Relaxed structures from a DFT study of the reaction Ga (adatom) + Si (top layer) → Ga (top layer) + Si (adatom) (incorporation of an adatom) on clean Si(001)-2×1, strained by +1.5% in its plane

They can include metastable forms and reference structures, such as a clean host or a free molecule. Learned potentials proposed many of the starting structures, and made any amorphous part.

A slab (GaH32Si112, net moment 1 μB), relaxed in r2SCAN+rVV10 with the first 64 atoms held:
145
Lattice="15.6054 0 0 0 15.6054 0 0 0 25" pbc="T T F"
H 1.951 0.807 6
H 5.852 0.807 6
H 9.753 0.807 6
H 13.655 0.807 6
H 1.951 3.094 6
H 5.852 3.094 6
H 9.753 3.094 6
H 13.655 3.094 6
H 1.951 4.708 6
H 5.852 4.708 6
H 9.753 4.708 6
H 13.655 4.708 6
H 1.951 6.996 6
H 5.852 6.996 6
H 9.753 6.996 6
H 13.655 6.996 6
H 1.951 8.61 6
H 5.852 8.61 6
H 9.753 8.61 6
H 13.655 8.61 6
H 1.951 10.897 6
H 5.852 10.897 6
H 9.753 10.897 6
H 13.655 10.897 6
H 1.951 12.511 6
H 5.852 12.511 6
H 9.753 12.511 6
H 13.655 12.511 6
H 1.951 14.798 6
H 5.852 14.798 6
H 9.753 14.798 6
H 13.655 14.798 6
Si 1.951 1.951 6.955
Si 5.852 1.951 6.955
Si 9.753 1.951 6.955
Si 13.655 1.951 6.955
Si 1.951 5.852 6.955
Si 5.852 5.852 6.955
Si 9.753 5.852 6.955
Si 13.655 5.852 6.955
Si 1.951 9.753 6.955
Si 5.852 9.753 6.955
Si 9.753 9.753 6.955
Si 13.655 9.753 6.955
Si 1.951 13.655 6.955
Si 5.852 13.655 6.955
Si 9.753 13.655 6.955
Si 13.655 13.655 6.955
Si 0 1.951 8.3
Si 3.901 1.951 8.3
Si 7.803 1.951 8.3
Si 11.704 1.951 8.3
Si 0 5.852 8.3
Si 3.901 5.852 8.3
Si 7.803 5.852 8.3
Si 11.704 5.852 8.3
Si 0 9.753 8.3
Si 3.901 9.753 8.3
Si 7.803 9.753 8.3
Si 11.704 9.753 8.3
Si 0 13.655 8.3
Si 3.901 13.655 8.3
Si 7.803 13.655 8.3
Si 11.704 13.655 8.3
Si 7.746 -0.001 9.639
Si 3.952 3.903 9.624
Si 7.772 3.909 9.635
Si 11.743 3.907 9.648
Si 15.594 3.905 9.631
Si 15.557 7.806 9.631
Si 3.948 11.705 9.623
Si 3.911 15.6 9.632
Si 11.727 15.601 9.635
Si 15.559 15.595 9.618
Si 3.941 7.794 9.658
Si 7.763 7.798 9.66
Si 11.719 7.799 9.656
Si 7.803 11.709 9.665
Si 11.745 11.706 9.664
Si 15.571 11.714 9.656
Si 9.737 0.003 10.875
Si 1.982 3.901 10.875
Si 9.75 3.93 10.893
Si 1.93 7.802 10.877
Si 9.736 7.799 10.938
Si 1.974 11.706 10.875
Si 1.918 15.598 10.874
Si 9.788 11.729 10.966
Si 13.656 15.571 11.042
Si 5.855 3.888 11.059
Si 13.687 3.91 11.057
Si 5.859 7.77 11.124
Si 13.647 7.825 11.073
Si 5.856 11.698 11.052
Si 13.659 11.738 11.118
Si 5.811 15.583 11.062
Si 9.69 1.963 12.138
Si 1.952 1.946 12.174
Si 1.967 5.85 12.183
Si 1.951 9.754 12.178
Si 1.935 13.653 12.189
Si 9.751 5.841 12.268
Si 9.773 9.749 12.271
Si 9.749 13.716 12.267
Si 5.816 1.934 12.426
Si 13.732 1.917 12.373
Si 13.707 5.864 12.444
Si 5.876 5.779 12.522
Si 5.827 9.765 12.457
Si 13.669 9.775 12.484
Si 5.82 13.629 12.451
Si 13.613 13.701 12.543
Si 11.65 1.989 13.476
Si 7.856 1.762 13.617
Si 0.125 1.837 13.697
Si 3.781 2.038 13.695
Si 3.793 5.725 13.721
Si 11.67 5.947 13.68
Si 0.137 5.963 13.706
Si 0.126 9.658 13.705
Si 7.843 9.76 13.73
Si 3.778 9.856 13.704
Si 3.775 13.539 13.707
Si 0.104 13.769 13.724
Si 7.847 13.772 13.701
Si 7.929 5.664 13.832
Si 11.64 9.846 13.753
Si 11.538 13.786 13.849
Si 0.992 3.896 14.423
Si 2.92 7.792 14.431
Si 0.993 11.715 14.44
Si 8.779 11.77 14.414
Si 2.901 15.593 14.429
Si 11.171 3.885 14.693
Ga 8.75 7.748 14.663
Si 10.584 0.289 14.757
Si 8.625 3.6 14.847
Si 11.145 7.864 14.938
Si 10.997 11.777 15.012
Si 0.676 0.005 15.137
Si 8.234 0.008 15.149
Si 3.216 3.876 15.122
Si 0.691 7.809 15.119
Si 3.222 11.699 15.128
Si 10.181 2.476 16.239
